Relaxed surfaces of Mg2MoO5 (C2/m)

Miller indices refer to the conventional cell with roughly a = 9.5 Å, b = 6.5 Å, c = 8.1 Å, beta = 117.5°. A slab's termination, or an adsorbate's site, needn't be the most stable one. Unless it was free, the lattice is the bulk crystal's, which may come from another functional.

A (100) slab (12 Mg, 6 Mo and 30 O atoms), relaxed in r2SCAN:
48
Lattice="6.495 0 0 0 8.0933 0 0 0 27.6362" pbc="T T F"
O 1.776 6.176 7.308
O 4.719 6.176 7.308
Mg 0 6.766 7.992
Mo 3.248 6.292 8.274
O 0 0.387 8.782
O 3.248 7.924 9.005
O 3.248 5.079 9.548
O 0 5.489 9.526
Mg 1.607 1.129 9.605
Mg 4.888 1.129 9.605
O 0 2.687 10.16
O 3.248 2.098 10.277
Mo 0 4.333 10.82
Mg 3.248 3.834 11.174
O 1.449 0.399 11.578
O 5.046 0.399 11.578
O 1.444 4.55 11.832
O 5.051 4.55 11.832
Mg 3.248 1.19 12.131
Mo 0 0.591 12.593
O 3.248 2.896 13.018
O 0 2.225 13.273
Mg 1.624 3.731 13.818
Mg 4.871 3.731 13.818
O 3.248 8.049 13.767
O 0 7.505 13.869
O 3.248 5.237 14.363
O 0 4.565 14.618
Mo 3.248 6.871 15.043
Mg 0 6.271 15.505
O 1.803 2.912 15.804
O 4.692 2.912 15.804
O 1.798 7.063 16.058
O 4.697 7.063 16.058
Mg 0 3.628 16.462
Mo 3.248 3.128 16.816
O 0 5.363 17.359
O 3.248 4.774 17.476
Mg 1.64 6.332 18.032
Mg 4.855 6.332 18.032
O 3.248 1.972 18.11
O 0 2.382 18.088
O 0 7.63 18.631
O 3.248 7.075 18.854
Mo 0 1.169 19.363
Mg 3.248 0.696 19.644
O 1.471 1.285 20.328
O 5.024 1.285 20.328

A (10-1) slab (12 Mg, 6 Mo and 30 O atoms), relaxed in r2SCAN:
48
Lattice="6.495 0 0 0 9.0776 0 0 0 26.5894" pbc="T T F"
O 0 4.654 7.603
O 3.248 2.07 8.57
Mg 3.248 3.93 8.951
O 3.248 5.933 9.099
Mo 0 4.604 9.303
O 1.829 8.472 9.427
O 4.666 8.472 9.427
Mg 1.748 1.587 9.663
Mg 4.747 1.587 9.663
O 1.464 3.696 9.841
O 5.031 3.696 9.841
O 0 6.244 9.932
Mo 3.248 7.513 9.879
Mg 0 8.173 10.3
O 0 1.115 10.454
O 3.248 1.545 11.221
O 3.248 7.404 11.65
O 0 7.983 12.245
Mg 0 0.885 12.437
O 0 2.839 12.931
Mo 3.248 1.478 12.993
O 1.457 5.35 13.138
O 5.038 5.35 13.138
Mg 1.624 7.503 13.295
Mg 4.871 7.503 13.295
O 1.791 0.579 13.451
O 4.704 0.579 13.451
Mo 0 4.451 13.597
O 3.248 3.09 13.658
Mg 3.248 5.044 14.153
O 3.248 7.024 14.344
O 0 7.603 14.94
O 0 4.384 15.368
O 3.248 4.814 16.135
Mg 3.248 6.834 16.289
O 1.783 2.233 16.748
O 4.712 2.233 16.748
Mo 0 7.494 16.711
O 3.248 8.763 16.657
Mg 1.5 4.342 16.926
Mg 4.995 4.342 16.926
O 1.418 6.535 17.162
O 5.077 6.535 17.162
Mo 3.248 1.326 17.286
O 0 9.074 17.49
Mg 0 1.999 17.639
O 0 3.859 18.02
O 3.248 1.275 18.987

A (42-3) slab (24 Mg, 12 Mo and 60 O atoms), relaxed in r2SCAN:
96
Lattice="7.7553 0 0 -3.4055 15.7238 0 0 0 26.7225" pbc="T T F"
O -1.707 11.28 7.128
O 0.584 3.058 7.367
O -1.282 13.882 8.133
Mo -1.082 12.133 8.448
O 5.755 3.499 8.476
Mo -0.382 2.743 8.716
Mg 4.074 4.413 8.715
O 0.611 11.615 8.695
O 2.68 5.635 8.803
O 3.642 9.195 8.814
O 7.308 0.932 8.968
Mg 2.869 7.506 9.012
Mg -2.217 15.335 8.999
Mg 2.151 10.427 9.086
O 2.528 1.037 9.274
O 1.089 8.623 9.279
O -2.13 11.76 9.903
O 0.438 3.412 10.16
Mg 4.637 10.015 10.214
O 3.441 3.563 10.372
O -1.452 8.904 10.535
Mg 1.811 5.035 10.565
O -2.95 14.641 10.638
Mo 3.293 1.812 10.653
Mo 0.142 8.238 10.722
O 3.013 11.19 10.652
Mg 6.622 0.155 10.777
O 0.111 6.46 10.845
Mg 4.077 12.823 10.826
O 4.874 1.121 10.867
O 2.22 14.08 11.04
O 3.12 6.867 11.082
O 2.252 1.577 12.069
O 0.989 8.929 12.127
O -0.422 14.547 12.138
O 4.151 9.261 12.225
Mg -2.184 15.531 12.231
O 7.364 0.975 12.379
Mg 0.457 2.779 12.416
Mo 1.133 13.806 12.404
O 1.295 4.575 12.453
Mo 4.013 7.515 12.47
Mg 2.532 10.598 12.472
O 5.573 6.735 12.616
Mg -0.394 5.694 12.677
O 0.942 12.064 12.69
O 6.384 3.897 12.817
O 4.092 12.334 12.867
O 3.002 7.214 13.906
O 1.888 14.5 13.855
Mg 2.024 5.417 14.045
O -2.717 14.77 14.033
O 3.812 4.375 14.106
Mg 6.853 0.512 14.25
Mo 5.373 3.595 14.253
O 0.335 6.536 14.27
Mg 1.173 8.332 14.306
O 2.021 10.136 14.343
Mo 4.846 13.028 14.318
O 5.234 1.849 14.498
Mg 0.408 11.303 14.492
O 0.641 2.181 14.596
O -1.353 12.287 14.585
O -0.622 9.534 14.653
O 6.266 4.243 15.64
O 3.76 12.754 15.683
O 1.519 4.65 15.878
O 4.511 9.99 15.855
Mg 2.764 10.955 15.945
Mg 1.903 14.011 15.897
Mo 1.488 2.873 16.001
Mo -1.663 9.299 16.069
O 1.175 12.193 16.084
O 2.967 15.644 16.07
O 3.082 2.206 16.188
Mg -0.181 6.075 16.157
O 5.944 7.547 16.351
Mg 4.748 1.095 16.509
O 1.192 7.698 16.562
O 0.354 15.074 16.82
O 0.541 2.487 17.443
O -0.898 10.073 17.448
Mg 7.234 0.683 17.637
Mg 6.516 3.605 17.71
Mg 0.442 11.499 17.724
O 2.078 10.178 17.755
O 5.743 1.915 17.909
O -1.05 5.476 17.919
Mg 5.311 6.697 18.007
Mo 2.012 8.367 18.006
O -2.386 15.219 18.027
O 3.63 7.611 18.246
Mo -0.694 14.701 18.275
O -0.493 12.952 18.59
O 1.046 8.052 19.356
O -0.069 15.554 19.595

A (401) slab (24 Mg, 12 Mo and 60 O atoms), relaxed in r2SCAN:
96
Lattice="6.495 0 0 3.2475 19.1539 0 0 0 26.5263" pbc="T T F"
O 1.78 5.864 7.348
O 4.715 5.864 7.348
O 6.495 13.43 7.664
Mg 6.495 6.591 7.858
O 6.495 8.447 8.182
Mo 3.248 6.227 8.255
O 3.248 7.994 8.556
Mg 1.593 9.389 8.803
Mg 4.903 9.389 8.803
O 6.495 10.964 9.021
O 5.028 17.393 8.953
O 7.962 17.393 8.953
O 3.248 10.513 9.216
Mo 6.495 12.742 9.208
Mg 3.248 18.062 9.522
O 6.495 5.749 9.669
O 3.248 5.369 9.789
Mg 3.248 12.317 9.88
Mo 6.495 17.625 9.903
O 6.495 0.695 10.126
O 4.995 13.222 10.094
O 7.995 13.222 10.094
O 3.248 0.181 10.432
Mg 1.617 1.57 10.79
Mg 4.878 1.57 10.79
O 5.04 9.129 10.901
O 7.95 9.129 10.901
O 6.495 3.214 11.003
O 3.248 2.657 11.238
Mo 6.495 4.972 11.22
O 3.248 16.981 11.202
Mg 3.248 9.975 11.282
O 6.495 16.589 11.326
Mg 3.248 4.551 11.674
Mo 6.495 9.6 11.813
O 3.248 11.841 11.78
O 6.495 11.353 12.045
O 1.455 5.44 12.128
O 5.04 5.44 12.128
Mg 4.877 12.908 12.282
Mg 8.113 12.908 12.282
O 3.248 14.434 12.487
Mo 3.248 16.194 12.738
O 6.495 13.915 12.836
O 1.451 1.335 12.879
O 5.044 1.335 12.879
O 3.248 9.181 13.16
Mg 6.495 15.801 13.228
Mg 3.248 2.209 13.298
O 6.495 8.829 13.366
O 4.698 16.675 13.647
O 8.292 16.675 13.647
O 3.248 4.095 13.691
Mo 6.495 1.817 13.788
O 6.495 3.576 14.04
Mg 1.63 5.103 14.244
Mg 4.865 5.103 14.244
O 4.702 12.571 14.398
O 8.288 12.571 14.398
O 3.248 6.657 14.481
O 6.495 6.169 14.746
Mo 3.248 8.41 14.713
Mg 6.495 13.459 14.852
O 3.248 1.421 15.2
Mg 6.495 8.035 15.244
O 6.495 1.029 15.324
Mo 3.248 13.038 15.307
O 6.495 15.353 15.289
O 3.248 14.797 15.523
O 1.792 8.881 15.626
O 4.703 8.881 15.626
Mg 4.864 16.44 15.737
Mg 8.126 16.44 15.737
O 6.495 17.83 16.094
O 1.748 4.788 16.432
O 4.747 4.788 16.432
O 3.248 17.315 16.401
Mo 3.248 0.385 16.623
Mg 6.495 5.693 16.647
O 6.495 12.642 16.737
O 3.248 12.261 16.857
Mg 3.248 19.102 17.004
Mo 3.248 5.268 17.318
O 6.495 7.497 17.311
O 3.248 7.046 17.506
O 1.781 0.617 17.573
O 4.714 0.617 17.573
Mg 1.655 8.621 17.723
Mg 4.84 8.621 17.723
O 6.495 10.016 17.97
O 3.248 9.563 18.344
Mo 6.495 11.783 18.271
Mg 3.248 11.419 18.668
O 3.248 4.58 18.862
O 5.028 12.146 19.178
O 7.962 12.146 19.178

A (201) slab (16 Mg, 8 Mo and 40 O atoms), relaxed in r2SCAN:
64
Lattice="6.495 0 0 3.2475 11.4067 0 0 0 26.9436" pbc="T T F"
O 3.248 9.31 7.305
O 1.468 1.787 8.064
O 5.027 1.787 8.064
Mg 3.248 2.582 8.45
O 3.248 4.464 8.523
Mo 6.495 2.27 8.911
Mo 3.248 8.858 8.934
O 6.495 4.062 8.964
Mg 1.653 5.48 9.009
Mg 4.842 5.48 9.009
O 3.248 7.073 9.01
O 6.495 6.654 9.259
Mg 6.495 8.534 9.657
O 4.747 9.463 9.741
O 8.243 9.463 9.741
O 3.248 2.019 10.372
O 6.495 1.631 10.55
O 1.792 5.525 11.119
O 4.703 5.525 11.119
Mg 6.495 6.418 11.382
O 6.495 8.339 11.608
Mg 4.871 9.476 11.947
Mg 8.119 9.476 11.947
O 6.495 11.022 11.946
Mo 3.248 1.397 11.987
Mo 3.248 6.113 11.961
O 3.248 7.881 11.962
O 3.248 10.538 12.356
Mg 6.495 1.06 12.524
O 1.803 1.965 12.847
O 4.692 1.965 12.847
O 6.495 5.865 13.344
O 3.248 5.541 13.599
O 5.05 9.442 14.097
O 7.94 9.442 14.097
Mg 3.248 10.347 14.42
O 6.495 0.869 14.587
O 3.248 0.385 14.997
Mg 1.624 1.93 14.996
Mg 4.871 1.93 14.996
O 6.495 3.526 14.982
Mo 6.495 5.294 14.983
Mo 6.495 10.01 14.957
O 3.248 3.068 15.336
Mg 3.248 4.989 15.562
O 5.039 5.882 15.825
O 7.951 5.882 15.825
O 3.248 9.776 16.393
O 6.495 9.387 16.572
O 1.5 1.944 17.203
O 4.995 1.944 17.203
Mg 3.248 2.873 17.287
O 3.248 4.753 17.685
O 6.495 4.334 17.934
Mg 4.901 5.927 17.934
Mg 8.089 5.927 17.934
Mo 6.495 2.549 18.01
O 3.248 7.345 17.98
Mo 3.248 9.137 18.032
O 6.495 6.943 18.421
Mg 6.495 8.824 18.493
O 4.715 9.62 18.88
O 8.275 9.62 18.88
O 6.495 2.096 19.639
